Relaxed surfaces of RaPd5 (Pnma)

Miller indices refer to the conventional cell with roughly a = 13.8 Å, b = 5.3 Å, c = 6.9 Å. A slab's termination, or an adsorbate's site, needn't be the most stable one. Unless it was free, the lattice is the bulk crystal's, which may come from another functional.

A (101) slab (40 Pd and 8 Ra atoms), relaxed in r2SCAN:
48
Lattice="5.3067 0 0 0 15.3779 0 0 0 27.5781" pbc="T T F"
Ra 1.327 6.205 8.227
Pd 3.98 8.557 8.676
Pd 0.004 15.19 8.745
Pd 2.65 15.19 8.745
Pd 1.327 9.267 8.816
Ra 3.98 11.706 8.982
Pd 1.327 2.016 9.402
Pd 3.98 1.743 10.042
Pd 3.98 6.31 10.287
Pd 1.327 13.552 10.378
Pd 2.658 4.006 10.508
Pd 5.302 4.006 10.508
Pd 3.98 14.284 10.856
Pd 2.654 8.518 11.066
Pd 5.306 8.518 11.066
Pd 1.327 10.897 11.111
Pd 1.327 6.217 11.32
Pd 3.98 10.586 12.03
Ra 1.327 0.781 12.238
Pd 3.98 2.948 12.639
Pd 0.01 12.838 12.624
Pd 2.643 12.838 12.624
Pd 1.327 3.946 12.92
Ra 3.98 6.08 13.505
Ra 1.327 9.517 14.073
Pd 3.98 11.652 14.658
Pd 1.327 12.65 14.939
Pd 2.663 2.759 14.954
Pd 5.297 2.759 14.954
Ra 3.98 14.817 15.34
Pd 1.327 5.011 15.549
Pd 3.98 9.381 16.259
Pd 3.98 4.7 16.467
Pd 0.001 7.079 16.512
Pd 2.653 7.079 16.512
Pd 1.327 1.313 16.722
Pd 0.004 11.592 17.07
Pd 2.649 11.592 17.07
Pd 3.98 2.046 17.2
Pd 1.327 9.288 17.291
Pd 1.327 13.854 17.537
Pd 3.98 13.582 18.176
Ra 1.327 3.891 18.597
Pd 2.657 0.408 18.833
Pd 5.303 0.408 18.833
Pd 3.98 6.331 18.762
Pd 1.327 7.041 18.902
Ra 3.98 9.393 19.351

A (100) slab (20 Pd and 4 Ra atoms), relaxed in r2SCAN with the first 8 atoms held:
24
Lattice="5.3067 0 0 0 6.9261 0 0 0 28.5567" pbc="T T F"
Pd 3.98 3.224 11.915
Pd 3.98 6.027 12.078
Pd 2.657 1.276 13.158
Pd 5.303 1.276 13.158
Ra 1.327 4.53 13.732
Pd 3.98 6.549 14.825
Pd 1.327 0.377 15.292
Ra 3.98 2.396 16.385
Pd 3.98 3.726 8.149
Pd 1.327 3.212 8.443
Ra 3.98 0.925 9.374
Pd 0.017 4.736 10.178
Pd 2.637 4.736 10.178
Pd 1.327 2.474 11.104
Pd 1.327 6.661 11.393
Pd 0 5.675 16.969
Pd 2.654 5.675 16.969
Pd 1.327 0.894 18.051
Pd 1.327 3.755 18.225
Pd 3.98 0.215 18.861
Pd 3.98 4.362 18.932
Pd 2.666 2.258 19.966
Pd 5.294 2.258 19.966
Ra 1.327 5.853 20.525

A (221) slab (100 Pd and 20 Ra atoms), relaxed in r2SCAN:
120
Lattice="14.7197 0 0 -1.9132 14.7101 0 0 0 27.5379" pbc="T T F"
Pd 6.502 14.157 8.275
Pd 10.666 9.763 8.552
Pd 0.363 5.756 8.778
Ra 4.463 9.299 8.763
Pd 8.112 9.316 8.91
Pd 9.123 1.875 8.972
Pd 6.982 3.583 9.046
Pd 5.373 5.707 9.035
Ra 9.239 5.852 8.987
Pd 4.285 12.937 9.045
Pd 4.203 0.047 9.148
Pd 6.687 11.665 9.109
Ra 12.604 0.857 9.159
Pd 1.704 0.979 9.213
Pd 0.827 8.378 9.226
Ra 0.658 12.056 9.244
Pd 2.822 6.554 9.268
Pd 0.199 3.177 9.367
Pd 12.723 4.691 9.379
Pd 13.183 9.722 9.371
Pd 11.772 12.019 9.375
Pd 6.716 0.908 9.766
Pd 9.207 11.506 10.045
Pd 13.268 7.175 10.206
Pd 6.682 7.639 10.351
Pd 10.657 3.385 10.48
Pd -1.65 13.963 10.711
Ra 4.159 2.98 10.793
Pd 8.188 2.716 11.285
Pd 6.699 5.065 11.303
Pd 7.223 10.078 11.267
Pd 4.966 11.659 11.252
Pd 4.411 6.498 11.385
Pd 2.362 8.275 11.393
Pd 3.372 13.786 11.368
Ra 7.208 14.062 11.41
Pd 2.791 0.058 11.503
Pd 0.774 1.822 11.548
Pd 13.172 3.224 11.597
Pd 11.695 5.596 11.644
Ra 10.659 9.033 11.629
Pd -0.141 9.181 11.563
Pd 13.013 11.353 11.649
Pd 10.769 12.939 11.657
Ra 0.852 5.453 11.889
Pd 4.893 9.066 12.167
Pd 9.22 4.951 12.383
Pd 6.408 1.222 12.548
Pd 13.305 0.631 12.564
Pd 8.739 11.609 12.818
Pd 13.096 7.439 13.081
Ra 2.345 11.086 13.351
Pd 7.205 3.57 13.546
Pd 6.238 10.948 13.548
Pd 5.04 5.192 13.603
Pd 4.727 13.252 13.622
Pd 2.316 1.727 13.7
Pd 3.411 7.304 13.68
Ra 7.276 7.504 13.708
Pd 2.414 14.659 13.671
Ra 10.684 2.49 13.829
Pd 0.925 8.266 13.837
Pd -0.171 2.69 13.858
Pd 12.92 4.801 13.935
Pd -1.087 10.044 13.867
Pd 11.32 11.451 13.915
Pd 10.755 6.424 13.992
Pd 9.809 13.756 13.99
Ra -1.017 13.618 14.187
Pd 4.865 2.554 14.457
Pd 7.308 13.095 14.72
Pd 11.552 8.772 14.99
Pd 4.655 9.362 14.974
Pd 8.741 5.043 15.154
Pd 13.067 0.928 15.37
Ra 2.388 4.541 15.649
Ra 7.301 0.961 15.909
Pd 6.265 4.397 15.894
Pd 4.788 6.769 15.941
Pd 5.278 11.765 15.881
Pd 3.034 13.351 15.889
Pd 3.382 0.812 15.975
Pd 2.466 8.171 15.99
Pd 0.45 9.935 16.035
Pd 0.879 1.719 16.145
Ra 8.839 10.641 16.128
Pd 13.55 3.496 16.152
Pd 11.261 4.929 16.235
Pd 12.675 10.918 16.17
Pd 9.773 7.278 16.253
Pd 11.081 13.045 16.286
Pd 8.824 14.626 16.271
Ra 13.801 7.014 16.744
Pd 2.977 10.741 16.827
Pd 7.303 6.609 17.058
Pd 11.278 2.355 17.186
Pd 4.692 2.819 17.332
Pd 6.84 13.198 17.492
Pd 11.244 9.085 17.772
Pd 4.777 0.271 18.167
Pd 5.238 5.303 18.159
Pd 3.041 6.817 18.17
Pd 4.275 12.685 18.163
Pd 2.414 1.615 18.312
Pd 0.418 3.439 18.27
Pd 1.536 9.015 18.325
Ra 0.669 12.648 18.294
Ra 5.356 9.136 18.379
Pd -0.962 9.946 18.39
Pd 9.36 13.039 18.429
Pd 12.587 4.287 18.503
Pd 10.978 6.411 18.492
Pd 11.762 11.767 18.493
Pd 9.848 0.678 18.628
Ra 8.721 4.142 18.551
Pd 8.837 8.119 18.566
Ra 13.497 0.695 18.775
Pd 2.878 4.238 18.76
Pd 7.295 0.231 18.986
Pd 9.545 10.547 19.263

A (321) slab (100 Pd and 20 Ra atoms), relaxed in r2SCAN:
120
Lattice="14.8339 0 0 -4.5693 15.6129 0 0 0 26.9081" pbc="T T F"
Pd 7.596 14.647 8.322
Ra 7.685 1.929 8.4
Pd 3.919 1.692 8.523
Pd 1.527 0.488 8.73
Pd 11.342 1.541 8.65
Pd 3.683 4.331 8.943
Pd 0.282 7.514 8.926
Pd 10.141 13.924 8.897
Pd 2.642 14.01 8.931
Ra 10.57 10.173 9.001
Ra -1.103 13.639 9.033
Pd 5.08 15.108 8.97
Pd 1.37 11.695 9.208
Pd 8.072 12.234 9.207
Pd 6.87 9.85 9.333
Pd 10.381 3.944 9.446
Pd -0.679 9.94 9.357
Pd 4.509 8.659 9.51
Pd 13.76 0.784 9.597
Pd 2.66 6.656 9.617
Pd 10.073 6.551 9.711
Pd -2.237 7.75 9.721
Ra 6.449 6.211 9.788
Pd 5.612 0.268 10.123
Ra 0.905 3.472 10.165
Pd 1.912 9.222 10.199
Pd 12.397 2.781 10.739
Pd 5.025 2.869 10.669
Pd 8.633 8.48 10.846
Pd 3.057 1.009 10.935
Pd 9.836 1.663 10.858
Ra 4.277 11.639 10.937
Pd 12.139 5.439 11.028
Pd -3.74 15.123 11.083
Pd 3.543 15.204 11.111
Pd 9.863 12.761 11.262
Pd 1.527 13.444 11.33
Pd 3.904 5.213 11.494
Pd 7.804 10.995 11.532
Pd 0.287 11.063 11.546
Ra 7.237 14.682 11.517
Pd -2.008 9.728 11.627
Pd 7.259 2.041 11.78
Pd 6.06 8.961 11.756
Pd 10.952 7.74 11.903
Pd 3.521 7.814 11.877
Ra 0.099 7.262 12.121
Pd 14.143 1.477 12.303
Pd 10.269 10.294 12.436
Ra 9.457 4.585 12.604
Pd 5.908 4.061 12.848
Pd 3.404 2.888 12.93
Pd 13.358 3.983 12.894
Pd 2.231 9.853 12.962
Pd 1.776 0.727 13.215
Pd 11.485 2.03 13.151
Pd 5.553 6.667 13.207
Pd 9.143 0.727 13.268
Ra -2.203 12.698 13.303
Pd 10.04 14.566 13.446
Pd 3.249 14.023 13.462
Ra 5.227 0.278 13.605
Pd 8.716 12.249 13.641
Pd 12.306 6.309 13.701
Pd 1.249 12.249 13.693
Pd 6.374 10.947 13.757
Pd 0.794 3.123 13.946
Pd 4.5 8.994 14.014
Pd -0.38 10.088 13.979
Pd 11.951 8.915 14.06
Ra 8.401 8.391 14.304
Pd 7.589 2.682 14.472
Pd 3.716 11.499 14.605
Ra 2.925 5.715 14.787
Pd -0.497 5.162 15.031
Pd 6.907 5.236 15.005
Pd 10.599 10.935 15.128
Pd 11.798 4.015 15.152
Pd 5.032 3.248 15.281
Pd 2.738 1.914 15.362
Pd 10.054 1.981 15.376
Pd -0.879 7.763 15.414
Ra 6.053 13.908 15.391
Pd 7.996 0.216 15.646
Pd -3.072 15.145 15.578
Pd 9.746 13.386 15.797
Pd 2.195 13.466 15.825
Pd 5.72 7.538 15.88
Ra 13.582 1.337 15.971
Pd -0.032 11.967 15.973
Pd 9.225 4.496 16.062
Pd 8.022 11.313 16.05
Pd -2 10.107 16.239
Pd 5.462 10.196 16.17
Pd 1.113 3.754 16.709
Ra 2.12 9.504 16.743
Pd -2.587 12.709 16.786
Ra 11.41 6.765 17.12
Pd 5.261 5.227 17.187
Pd 7.785 6.425 17.197
Pd 0.364 6.321 17.291
Pd 4.098 12.192 17.311
Pd 13.349 4.318 17.398
Pd 7.477 9.032 17.462
Pd 3.703 3.036 17.551
Pd 10.989 3.126 17.575
Pd 9.787 0.742 17.701
Pd 1.654 1.281 17.7
Ra 7.288 2.804 17.907
Pd 8.209 13.482 17.938
Ra -0.442 14.95 17.875
Pd 2.742 5.463 17.983
Pd -0.659 8.645 17.965
Pd -4.186 14.579 17.977
Pd 3.148 14.665 18.011
Pd 1.497 12.489 18.178
Pd 6.516 11.435 18.258
Pd -0.894 11.284 18.385
Ra 10.174 11.047 18.509
Pd 5.694 13.942 18.586

A (311) slab (80 Pd and 16 Ra atoms), relaxed in r2SCAN:
96
Lattice="8.7254 0 0 0.9572 18.6603 0 0 0 28.125" pbc="T T F"
Pd 8.593 1.167 8.118
Pd 8.543 8.903 8.277
Ra 6.809 3.668 8.536
Pd 5.476 17.74 8.677
Pd 4.881 6.036 8.777
Pd 4.238 1.732 8.875
Pd 6.022 12.496 9.044
Ra 9.125 16.592 9.013
Pd 5.961 15.117 9.098
Pd 1.768 2.776 9.15
Pd 2.192 9.441 9.247
Pd 2.088 0.069 9.281
Pd 6.564 10.001 9.615
Ra 9.271 12.081 9.64
Pd 6.477 0.544 9.695
Pd 6.986 7.35 9.749
Ra 1.634 6.272 9.882
Pd 3.768 13.643 9.889
Pd 3.811 16.325 10.138
Pd 3.87 4.008 10.21
Pd 4.448 8.308 10.241
Pd 4.188 11.012 10.157
Pd 0.125 1.373 10.716
Pd 8.838 8.978 10.925
Pd 6.42 16.907 11.056
Pd 5.436 5.907 11.337
Pd 2.186 14.878 11.631
Pd 1.963 17.582 11.639
Pd 1.647 3.292 11.747
Pd 2.698 9.622 11.899
Ra 3.789 0.914 11.956
Pd 2.663 12.27 11.981
Pd 7.799 6.714 12.214
Ra 5.947 13.615 12.167
Pd 8.189 18.577 12.196
Pd 8.595 15.896 12.425
Pd 3.331 7.12 12.506
Pd 4.214 16.304 12.785
Pd 3.78 4.489 12.862
Ra 6.007 9.366 12.851
Pd 9.242 10.8 12.969
Ra 7.15 3.452 13.076
Pd 9.323 13.457 13.208
Pd 0.635 1.153 13.316
Pd 1.242 5.479 13.374
Pd 1.042 8.181 13.367
Pd 6.574 17.125 13.743
Pd 5.605 6.143 14.003
Pd 3.121 14.061 14.122
Pd 2.151 3.079 14.382
Pd 7.133 0.391 14.809
Pd 7.684 12.023 14.758
Pd 7.483 14.725 14.751
Pd 8.127 6.747 14.917
Ra 1.575 16.752 15.049
Pd 8.208 9.404 15.156
Pd 4.511 3.901 15.34
Ra 2.719 10.838 15.274
Pd 4.945 15.715 15.263
Pd 5.395 13.084 15.619
Pd 8.856 4.308 15.7
Pd 0.537 1.627 15.93
Pd 0.927 13.49 15.911
Ra 2.779 6.589 15.958
Pd 6.063 7.934 16.144
Ra 3.979 0.629 16.169
Pd 6.027 10.582 16.226
Pd 7.079 16.912 16.378
Pd 6.762 2.622 16.486
Pd 6.54 5.326 16.494
Pd 3.289 14.297 16.788
Pd 2.305 3.297 17.069
Pd 8.613 11.226 17.2
Pd 7.643 0.171 17.409
Pd 4.277 11.896 17.884
Pd 4.855 16.196 17.915
Pd 4.914 3.879 17.987
Pd 4.538 9.192 17.968
Pd 4.958 6.562 18.236
Ra 7.091 13.932 18.243
Pd 1.292 1 18.43
Pd 1.739 12.854 18.376
Ra 8.18 8.123 18.485
Pd 2.162 10.203 18.51
Pd 5.68 1.475 18.844
Pd 6.533 10.763 18.878
Pd 2.764 5.087 19.027
Pd 6.957 17.428 18.975
Ra 8.326 3.612 19.112
Pd 2.703 7.708 19.081
Pd 4.487 18.472 19.25
Pd 3.845 14.168 19.348
Pd 3.25 2.464 19.448
Ra 1.916 16.536 19.589
Pd 8.908 11.301 19.848
Pd 7.901 0.377 20.007

A (210) slab (60 Pd and 12 Ra atoms), relaxed in r2SCAN:
72
Lattice="6.9261 0 0 0 17.3538 0 0 0 26.9691" pbc="T T F"
Pd 0.961 1.493 8.095
Pd 2.502 10.17 8.095
Pd 3.689 1.552 8.155
Pd 2.28 3.888 8.162
Pd 3.812 6.055 8.186
Pd 6.7 10.229 8.155
Pd 1.183 12.565 8.162
Pd 6.577 14.732 8.186
Pd 4.631 8.603 8.333
Pd 5.759 17.28 8.333
Ra 1.041 7.311 8.928
Ra 2.422 15.988 8.928
Ra 5.805 3.559 9.326
Ra 4.584 12.236 9.326
Pd 2.161 2.337 10.304
Pd 1.302 11.014 10.304
Pd 3.071 4.81 10.515
Pd 4.761 6.94 10.476
Pd 0.392 13.487 10.515
Pd 5.628 15.617 10.476
Pd 0.236 0.486 10.562
Pd 4.388 0.651 10.623
Pd 3.227 9.163 10.562
Pd 6.001 9.328 10.623
Pd 2.553 6.976 12.159
Pd 0.91 15.653 12.159
Pd 2.211 0.665 12.31
Pd 3.864 2.807 12.296
Pd 6.677 7.121 12.281
Pd 1.252 9.342 12.31
Pd 6.525 11.484 12.296
Pd 3.712 15.797 12.281
Pd 4.751 5.309 12.53
Pd 5.638 13.986 12.53
Ra 1.036 4.039 13.199
Ra 2.427 12.716 13.199
Ra 5.89 0.332 13.77
Ra 4.499 9.009 13.77
Pd 1.288 7.739 14.439
Pd 2.175 16.416 14.439
Pd 3.062 1.564 14.673
Pd 4.716 3.706 14.659
Pd 3.214 5.928 14.688
Pd 0.401 10.241 14.673
Pd 5.674 12.383 14.659
Pd 0.249 14.605 14.688
Pd 6.016 6.072 14.81
Pd 4.373 14.749 14.81
Pd 2.538 3.72 16.346
Pd 0.925 12.397 16.346
Pd 6.69 3.886 16.407
Pd 3.699 12.562 16.407
Pd 1.298 6.109 16.494
Pd 6.534 8.238 16.454
Pd 2.165 14.785 16.494
Pd 3.855 16.915 16.454
Pd 4.765 2.035 16.665
Pd 5.624 10.712 16.665
Ra 1.121 0.812 17.643
Ra 2.342 9.489 17.643
Ra 4.504 5.737 18.041
Ra 5.885 14.414 18.041
Pd 1.168 4.446 18.636
Pd 2.296 13.122 18.636
Pd 4.646 0.483 18.807
Pd 3.237 2.819 18.814
Pd 0.349 6.993 18.783
Pd 5.743 9.16 18.807
Pd 0.226 11.496 18.814
Pd 3.114 15.67 18.783
Pd 5.965 2.878 18.874
Pd 4.424 11.555 18.874

A (011) slab (60 Pd and 12 Ra atoms), relaxed in r2SCAN:
72
Lattice="8.7254 0 0 0 13.7298 0 0 0 27.5447" pbc="T T F"
Pd 6.709 9.855 8.15
Pd 2.347 10.74 8.15
Pd 0.501 8.832 8.276
Pd 4.864 11.763 8.276
Pd 7.077 7.136 8.37
Pd 2.714 13.458 8.37
Pd 7.658 3.191 8.736
Pd 3.295 3.674 8.736
Pd 1.307 1.942 8.79
Pd 5.669 4.923 8.79
Ra 3.996 8.22 9
Ra 8.359 12.375 9
Ra 5.01 1.313 9.831
Ra 0.647 5.552 9.831
Pd 7.696 8.731 10.442
Pd 3.334 11.863 10.442
Pd 1.298 9.981 10.524
Pd 5.661 10.613 10.524
Pd 1.736 0.239 10.876
Pd 8.368 1.882 10.894
Pd 4.006 4.983 10.894
Pd 6.098 6.626 10.876
Pd 2.154 2.981 11.167
Pd 6.516 3.884 11.167
Pd 3.507 9.853 12.214
Pd 7.869 10.742 12.214
Pd 3.896 7.121 12.48
Pd 6.021 8.768 12.46
Pd 1.658 11.827 12.46
Pd 8.259 13.473 12.48
Pd 4.389 3.118 12.835
Pd 0.027 3.747 12.835
Pd 6.743 1.894 12.969
Pd 2.381 4.971 12.969
Ra 0.713 8.172 13.385
Ra 5.075 12.423 13.385
Ra 1.736 1.307 14.159
Ra 6.098 5.558 14.159
Pd 4.43 8.759 14.576
Pd 0.068 11.835 14.576
Pd 6.784 9.983 14.71
Pd 2.422 10.611 14.71
Pd 7.277 0.257 15.065
Pd 5.153 1.903 15.085
Pd 0.79 4.962 15.085
Pd 2.915 6.608 15.065
Pd 7.667 2.988 15.331
Pd 3.304 3.877 15.331
Pd 0.295 9.846 16.378
Pd 4.657 10.749 16.378
Pd 0.713 7.104 16.668
Pd 2.805 8.747 16.651
Pd 7.168 11.848 16.651
Pd 5.075 13.491 16.668
Pd 1.15 3.116 17.021
Pd 5.513 3.749 17.021
Pd 3.477 1.866 17.103
Pd 7.84 4.998 17.103
Ra 6.164 8.178 17.713
Ra 1.801 12.417 17.713
Ra 7.177 1.355 18.544
Ra 2.815 5.51 18.544
Pd 1.142 8.807 18.755
Pd 3.516 10.056 18.808
Pd 7.878 10.539 18.808
Pd 5.504 11.787 18.755
Pd 4.097 0.271 19.174
Pd 8.46 6.594 19.174
Pd 1.947 1.967 19.269
Pd 6.31 4.898 19.269
Pd 4.464 2.99 19.395
Pd 0.102 3.875 19.395

A (211) slab (60 Pd and 12 Ra atoms), relaxed in r2SCAN:
72
Lattice="8.7254 0 0 -2.2703 16.1086 0 0 0 28.0269" pbc="T T F"
Pd -0.067 1.847 8.157
Pd 4.301 2.506 8.831
Pd 1.865 3.573 8.873
Pd 2.305 15.976 9.07
Ra 1.599 7.157 9.249
Pd 2.148 0.929 9.438
Ra 5.942 14.955 9.564
Pd 6.54 1.522 9.763
Pd 3.946 4.957 9.751
Pd 2.736 13.459 9.934
Pd 5.327 7.145 10.319
Pd 2.775 10.862 10.317
Pd 0.209 2.443 10.649
Pd 0.605 14.837 10.734
Pd 0.55 12.155 11.008
Pd -1.015 7.903 11.138
Ra 6.08 10.625 11.081
Pd 1.68 4.54 11.328
Pd 3.39 8.586 11.452
Pd 3.264 15.569 11.525
Pd 0.963 9.637 11.773
Ra 3.809 2.244 11.942
Pd 1.049 0.248 12.015
Pd 3.766 6.012 12.178
Pd 7.259 1.349 12.338
Ra 7.115 4.923 12.318
Pd 1.215 7.015 12.469
Pd -1.036 13.697 12.485
Pd 5.615 7.83 12.951
Pd 5.438 14.915 13.142
Pd 0.654 2.764 13.239
Ra 2.764 12.577 13.224
Pd 1.002 15.299 13.326
Pd -0.544 11.215 13.36
Pd -0.567 8.602 13.741
Pd 2.156 4.871 13.927
Pd 5.612 0.222 14.1
Pd 6.065 12.599 14.286
Pd 4.496 5.902 14.701
Pd 6.042 9.987 14.666
Pd 7.115 2.329 14.788
Ra 2.734 8.625 14.803
Pd 0.059 6.287 14.884
Pd -0.117 13.371 15.076
Pd 6.534 7.504 15.542
Pd 4.283 14.186 15.558
Ra 0.653 0.17 15.709
Pd 0.509 3.744 15.689
Pd 1.731 15.19 15.848
Pd 6.719 4.845 16.011
Ra 3.959 2.849 16.085
Pd 4.535 11.565 16.254
Pd 2.234 5.633 16.501
Pd 2.107 12.616 16.575
Pd 6.089 0.553 16.699
Ra -0.582 10.576 16.946
Pd 6.513 13.299 16.889
Pd 4.947 9.047 17.019
Pd 4.893 6.364 17.293
Pd 7.559 2.65 17.378
Pd 2.723 10.34 17.71
Pd 0.171 14.057 17.708
Pd 2.762 7.743 18.093
Pd 3.822 0.136 18.276
Pd 1.228 3.571 18.264
Ra -0.444 6.247 18.463
Pd 5.62 4.164 18.588
Ra 3.899 14.045 18.778
Pd 3.193 5.226 18.957
Pd 5.903 1.52 19.154
Pd 3.467 2.587 19.196
Pd 7.836 3.246 19.87

A (221) slab (100 Pd and 20 Ra atoms), relaxed in r2SCAN with the first 39 atoms held:
120
Lattice="14.7197 0 0 -1.9132 14.7101 0 0 0 27.3844" pbc="T T F"
Pd 2.719 0.207 11.561
Pd 0.389 1.597 11.623
Ra 12.609 7.341 11.565
Pd 1.759 7.565 11.567
Pd 13.624 3.929 11.686
Pd 0.123 9.664 11.652
Pd 12.665 11.287 11.693
Ra 2.774 3.758 11.829
Pd 6.792 7.384 12.183
Pd 11.154 3.241 12.433
Pd -1.372 13.687 12.621
Pd 6.526 14.207 12.656
Pd 10.633 9.943 12.845
Pd 0.275 5.801 13.095
Ra 4.293 9.426 13.448
Pd 9.122 1.898 13.585
Pd 6.944 3.521 13.626
Pd 8.162 9.255 13.592
Pd 5.308 5.62 13.71
Ra 9.177 5.843 13.713
Pd 6.678 11.588 13.655
Pd 4.348 12.977 13.717
Pd 4.23 0.037 13.757
Ra 12.609 0.819 13.896
Pd 1.759 1.042 13.898
Pd 2.837 6.625 13.852
Pd 0.805 8.395 13.891
Pd 0.123 3.141 13.982
Pd 12.665 4.765 14.023
Pd 13.195 9.785 13.953
Pd 11.711 12.117 14.017
Ra 0.861 11.946 14.16
Pd 6.792 0.862 14.513
Pd 9.24 11.429 14.763
Pd 13.347 7.165 14.952
Pd 6.526 7.685 14.987
Pd 10.633 3.421 15.176
Pd -1.638 13.988 15.425
Ra 4.293 2.904 15.779
Pd 0.503 12.075 8.135
Pd 8.407 12.489 8.29
Pd 12.558 8.183 8.476
Pd 2.268 4.106 8.756
Ra 6.418 7.612 8.765
Pd 11.044 0.201 9.008
Ra 11.143 4.144 9.01
Pd 10.045 7.635 8.95
Pd 8.899 1.904 9.081
Pd 7.286 4.024 9.07
Pd 8.606 9.995 9.141
Pd 6.208 11.263 9.088
Ra 12.595 13.928 9.127
Pd 2.743 6.716 9.244
Pd 4.221 13.104 9.181
Pd 1.75 14.086 9.224
Pd 4.739 4.904 9.279
Pd 2.113 1.525 9.356
Pd -0.088 3.039 9.398
Pd 0.356 8.056 9.355
Ra 2.74 10.274 9.383
Pd -1.053 10.381 9.361
Pd 6.733 13.945 9.82
Pd 11.126 9.831 10.091
Pd 0.474 5.515 10.23
Pd 8.591 5.964 10.371
Pd 12.583 1.716 10.519
Pd 0.243 12.338 10.795
Ra 6.147 1.285 10.908
Pd 10.11 1.043 11.32
Pd 8.626 3.402 11.342
Pd 9.129 8.403 11.295
Pd 6.881 9.989 11.297
Pd 6.314 4.822 11.41
Pd 4.259 6.612 11.42
Pd 5.302 12.134 11.41
Ra 9.155 12.39 11.427
Pd 2.802 13.118 11.536
Pd 8.168 2.734 15.924
Pd 7.217 10.072 15.927
Pd 4.994 11.681 15.934
Pd 6.686 5.095 15.967
Pd 4.353 6.485 16.024
Pd 3.387 13.825 16.021
Ra 7.304 14.014 16.002
Pd 2.352 8.283 16.055
Pd 2.81 0.056 16.185
Pd 0.772 1.849 16.194
Pd -0.154 9.256 16.197
Pd 13.173 3.266 16.26
Pd 11.674 5.622 16.279
Ra 10.759 9.031 16.324
Pd 13.008 11.402 16.32
Pd 10.729 12.999 16.288
Ra 0.942 5.399 16.707
Pd 4.889 9.061 16.864
Pd 9.196 4.97 17.076
Pd 13.223 0.71 17.227
Pd 6.595 1.153 17.366
Pd 8.757 11.562 17.529
Pd 13.156 7.39 17.792
Pd 7.147 3.642 18.19
Pd 4.914 5.126 18.222
Pd 6.201 10.98 18.211
Pd 4.801 13.31 18.211
Pd 2.359 1.774 18.325
Ra 2.541 10.995 18.251
Pd 3.428 7.346 18.352
Ra 7.17 7.404 18.404
Pd 0.931 8.285 18.416
Pd 2.422 14.637 18.357
Pd -0.189 2.644 18.534
Pd 12.919 4.752 18.516
Pd -1.217 9.987 18.494
Pd 11.352 11.57 18.477
Ra 10.642 2.533 18.574
Pd 10.761 6.448 18.581
Pd 9.762 13.819 18.615
Ra -1.206 13.802 18.823
Pd 4.822 2.541 18.874
Pd 7.281 13.184 19.134

A (112) slab (80 Pd and 16 Ra atoms), relaxed in r2SCAN:
96
Lattice="12.6735 0 0 4.4442 14.0328 0 0 0 27.3134" pbc="T T F"
Pd 13.986 4.477 8.135
Pd 9.377 3.231 8.354
Pd 5.323 1.21 8.818
Ra 6.284 4.743 8.858
Pd 3.476 3.221 9.008
Pd 8.774 10.209 8.953
Pd 13.527 11.542 9.025
Pd 3.267 5.906 9.158
Ra 5.857 11.652 9.248
Pd 11.755 13.506 9.264
Ra 10.522 0.509 9.416
Pd 11.66 4.191 9.361
Pd 15.625 9.955 9.377
Pd 4.866 7.977 9.509
Pd 0.91 2.336 9.61
Ra 10.109 7.445 9.691
Pd 9.125 12.795 9.734
Pd 13.269 6.33 9.877
Pd 7.573 2.051 9.998
Pd 11.158 11.011 9.987
Pd 13.064 9.105 10.06
Pd 3.056 0.844 10.155
Pd 7.045 8.976 10.553
Pd 9.411 3.942 10.834
Pd 2.631 7.77 10.933
Pd 5.028 2.51 11.113
Pd 0.819 0.531 11.519
Pd 11.67 2.565 11.571
Pd 4.451 9.668 11.59
Pd 8.981 10.769 11.557
Ra 2.074 4.275 11.847
Pd 11.431 5.428 11.758
Pd 7.272 12.792 11.814
Pd 11.131 9.344 12.082
Pd 7.175 3.613 12.195
Ra 14.05 11.237 12.187
Pd 9.102 1.69 12.331
Pd 13.082 7.483 12.288
Ra 10.649 13.805 12.328
Pd 4.671 12.192 12.578
Pd 8.801 5.695 12.692
Ra 5.47 6.769 12.697
Pd 8.549 8.43 12.832
Pd 3.148 1.365 12.858
Pd 6.715 10.408 12.892
Pd 11.279 0.277 12.963
Pd 15.245 8.5 13.487
Pd 4.963 3.26 13.639
Pd 10.836 7.177 13.674
Pd 13.228 1.936 13.826
Pd 9.084 0.029 14.422
Pd 4.521 10.16 14.35
Pd 7.251 2.006 14.481
Pd 12.652 9.072 14.456
Ra 10.33 3.668 14.617
Pd 6.999 4.741 14.621
Pd 15.573 12.277 14.736
Pd 2.717 2.954 15.025
Pd 6.698 8.746 14.982
Ra 9.595 10.664 14.986
Pd 8.624 6.823 15.118
Ra 6.194 13.232 15.126
Pd 4.668 1.093 15.232
Ra 13.726 6.162 15.466
Pd 12.971 11.678 15.499
Pd 4.369 5.008 15.555
Pd 11.348 0.768 15.723
Pd 4.13 7.872 15.743
Pd 14.98 9.905 15.794
Pd 11.262 13.7 15.757
Pd 10.772 7.926 16.201
Pd 13.169 2.666 16.381
Pd 6.389 6.494 16.479
Pd 8.754 1.461 16.76
Pd 12.744 9.593 17.159
Pd 2.735 1.331 17.253
Pd 8.227 8.385 17.315
Pd 9.086 13.459 17.327
Pd 2.53 4.107 17.437
Ra 5.691 2.991 17.622
Pd 11.119 11.674 17.579
Pd 14.89 8.101 17.704
Pd 10.934 2.46 17.804
Pd 0.175 0.481 17.936
Ra 5.277 9.928 17.897
Pd 4.14 6.245 17.953
Pd 8.489 10.963 18.05
Ra 14.387 12.818 18.065
Pd 12.532 4.531 18.155
Pd 12.324 7.215 18.306
Pd 6.717 12.927 18.288
Pd 7.025 0.228 18.36
Ra 9.516 5.694 18.456
Pd 10.477 9.227 18.496
Pd 6.423 7.206 18.959
Pd 14.487 5.96 19.178
